Relaxed point defects in CBe2 (Fm-3m)

Each is one defect in a periodic cell, named by the atoms that it adds and removes. Nearby atoms may have rearranged, and its site needn't be the most stable one. Unless it was free, the lattice is the bulk crystal's, which may come from another functional.

One interstitial H atom (Be72C36H, charge +1), loosely relaxed in HSE06:
109
Lattice="0 -4.3209 8.6419 8.6419 0 4.3209 -4.3209 8.6419 0" pbc="T T T"
Be -1.089 3.255 1.081
Be -1.084 5.406 1.086
Be 1.112 1.191 1.192
Be -3.211 7.461 1.187
C 2.139 0.004 2.167
C -0.005 2.175 2.174
C -2.165 4.322 2.159
C 2.154 4.328 2.164
C -0.007 6.492 2.162
Be 5.398 1.077 3.246
Be -1.084 3.248 3.246
Be 3.234 3.236 3.245
Be -3.24 5.398 3.236
Be -1.084 5.406 3.242
Be 1.075 5.409 3.245
Be 3.23 5.39 3.243
Be 1.075 7.566 3.246
Be 1.068 -1.075 3.281
Be -1.09 1.083 3.257
Be 1.07 1.084 3.287
Be 3.236 1.082 3.252
Be 1.078 3.252 3.252
Be -1.082 7.564 3.251
C -0.007 0.006 4.334
C 4.317 0.001 4.325
C 8.589 0.001 4.323
C 2.152 2.163 4.329
C 6.485 2.158 4.324
C -0.006 4.329 4.324
C 4.314 4.312 4.322
C -2.167 6.486 4.325
C 2.164 6.486 4.324
Be 1.081 -1.068 5.414
Be 3.237 -1.076 5.409
Be 5.397 -1.077 5.405
Be -1.085 1.087 5.412
Be 1.074 1.089 5.421
Be 3.237 1.083 5.409
Be 5.396 1.076 5.403
Be 7.556 1.107 5.432
Be -1.084 3.246 5.399
Be 1.075 3.248 5.408
Be 3.232 3.235 5.404
Be 5.396 3.227 5.401
Be -3.251 5.403 5.368
Be -1.083 5.409 5.401
Be 1.074 5.405 5.406
Be 3.231 5.388 5.401
Be 5.389 5.364 5.397
Be 3.234 7.535 5.43
C 4.314 -2.158 6.487
C -0.004 -2.146 6.477
C 2.154 0.009 6.49
C 6.485 0.001 6.484
C -0.01 2.171 6.49
C 4.319 2.16 6.482
C -2.18 4.326 6.485
C 2.155 4.325 6.484
C 4.317 6.474 6.493
Be 1.111 -3.132 7.464
Be -3.216 3.143 7.463
Be 5.396 3.239 7.55
Be -1.088 -1.065 7.569
Be 3.24 -1.068 7.566
Be 5.396 -1.078 7.566
Be 7.554 -1.076 7.578
Be 1.07 -1.035 7.572
Be -1.086 1.087 7.566
Be 1.077 1.102 7.571
Be 3.237 1.086 7.564
Be 5.396 1.082 7.563
Be 3.238 3.244 7.558
Be -1.073 3.251 7.569
Be 1.079 3.25 7.565
Be -1.072 5.405 7.568
Be 1.081 5.408 7.564
Be 3.235 5.4 7.562
C 2.14 -2.154 8.647
C 6.478 -2.158 8.646
C -0.007 0.015 8.647
C 4.318 0.002 8.644
C -2.182 2.164 8.646
C 2.157 2.17 8.645
C 6.477 2.164 8.644
C -0.006 4.327 8.647
C 4.317 4.323 8.637
H -3.262 4.331 8.652
Be 3.251 -3.238 9.726
Be 5.401 -3.235 9.726
Be 3.238 -1.071 9.727
Be 5.396 -1.079 9.725
Be 7.555 -1.073 9.729
Be 1.071 -1.035 9.728
Be 1.076 1.101 9.728
Be 3.238 1.083 9.72
Be 5.399 1.076 9.718
Be -1.073 3.25 9.725
Be 1.081 3.249 9.727
Be 3.234 3.246 9.71
Be 5.392 3.244 9.687
Be 3.235 5.404 9.713
C 4.314 -2.163 10.805
C 6.475 0 10.809
C 4.317 2.153 10.795
C 2.165 4.324 10.807
Be 7.556 -3.212 11.859
Be 5.394 -1.093 11.882
Be 5.39 1.044 11.885
Be 3.235 3.215 11.857

One interstitial H atom (Be72C36H, charge -1), relaxed in HSE06:
109
Lattice="0 -4.3209 8.6419 8.6419 0 4.3209 -4.3209 8.6419 0" pbc="T T T"
Be 1.101 1.104 1.104
Be -1.089 3.236 1.08
Be -1.082 5.399 1.076
Be -3.244 7.555 1.078
C 2.155 -0.061 2.158
C -0.063 2.159 2.159
H 2.159 2.161 2.158
C -2.168 4.326 2.159
C -0.004 6.479 2.157
Be 1.075 -1.089 3.236
Be -1.091 1.081 3.236
Be 1.094 1.098 3.222
Be 3.208 1.103 3.21
Be 5.4 1.08 3.234
Be -1.086 3.24 3.237
Be 1.098 3.215 3.214
Be 3.213 3.214 3.211
Be -3.245 5.401 3.239
Be -1.083 5.399 3.238
Be 1.08 5.406 3.235
Be 3.236 5.404 3.236
Be -1.086 7.556 3.236
Be 1.073 7.559 3.239
C -0.004 -0.002 4.319
C 4.318 -0.004 4.319
C 6.477 2.158 4.318
C -0.004 4.32 4.318
C 4.317 4.32 4.318
C -2.167 6.475 4.325
C 2.158 6.483 4.323
C 4.316 8.638 4.317
C 2.157 2.157 4.376
Be 1.076 -1.081 5.398
Be 3.238 -1.082 5.397
Be 5.4 -1.086 5.4
Be -1.081 1.079 5.399
Be 1.08 1.08 5.405
Be 3.236 1.08 5.401
Be 5.396 1.076 5.396
Be 7.555 1.082 5.402
Be -1.084 3.238 5.397
Be 1.078 3.236 5.403
Be 3.236 3.237 5.4
Be 5.397 3.24 5.396
Be -3.244 5.397 5.401
Be -1.082 5.398 5.399
Be 1.076 5.397 5.394
Be 3.238 5.4 5.397
Be 5.396 5.402 5.398
Be 3.236 7.56 5.397
C -0.012 -2.165 6.475
C 2.156 -0.002 6.478
C 6.475 -0.006 6.479
C -0.008 2.161 6.481
C 4.325 2.161 6.481
C -2.165 4.314 6.475
C 2.157 4.324 6.481
C 0 6.477 6.475
C 4.31 6.477 6.479
Be 1.077 -3.242 7.557
Be -1.083 -1.081 7.559
Be 1.077 -1.085 7.553
Be 3.233 -1.084 7.553
Be 5.393 -1.082 7.557
Be 7.559 -1.08 7.558
Be -1.087 1.081 7.556
Be 1.076 1.078 7.56
Be 3.237 1.076 7.557
Be 5.397 1.078 7.56
Be -3.247 3.237 7.559
Be -1.085 3.24 7.562
Be 1.074 3.24 7.557
Be 3.236 3.24 7.555
Be 5.398 3.237 7.558
Be -1.087 5.402 7.552
Be 1.076 5.4 7.558
Be 3.233 5.403 7.554
C 2.155 -2.162 8.58
C 6.481 -2.162 8.634
C -0.005 -0.001 8.637
C 4.317 -0.002 8.636
C -2.166 2.155 8.633
C 2.158 2.163 8.63
C 6.474 2.158 8.643
C -0.004 4.318 8.638
C 4.317 4.319 8.638
Be 3.218 -3.224 9.738
Be 5.4 -3.243 9.719
Be 1.1 -1.104 9.742
Be 3.213 -1.108 9.739
Be 5.402 -1.085 9.72
Be 7.557 -1.082 9.717
Be 1.079 1.083 9.721
Be 3.238 1.082 9.72
Be 5.395 1.075 9.719
Be -1.089 3.23 9.722
Be 1.075 3.239 9.718
Be 3.237 3.236 9.717
Be 5.4 3.235 9.722
Be 3.237 5.4 9.719
C 4.377 -2.164 10.797
C 6.48 0.002 10.798
C 2.157 0.058 10.798
C 4.324 2.16 10.798
C 2.16 4.312 10.797
Be 7.557 -3.245 11.88
Be 5.4 -1.086 11.875
Be 5.398 1.077 11.88
Be 3.237 3.236 11.878
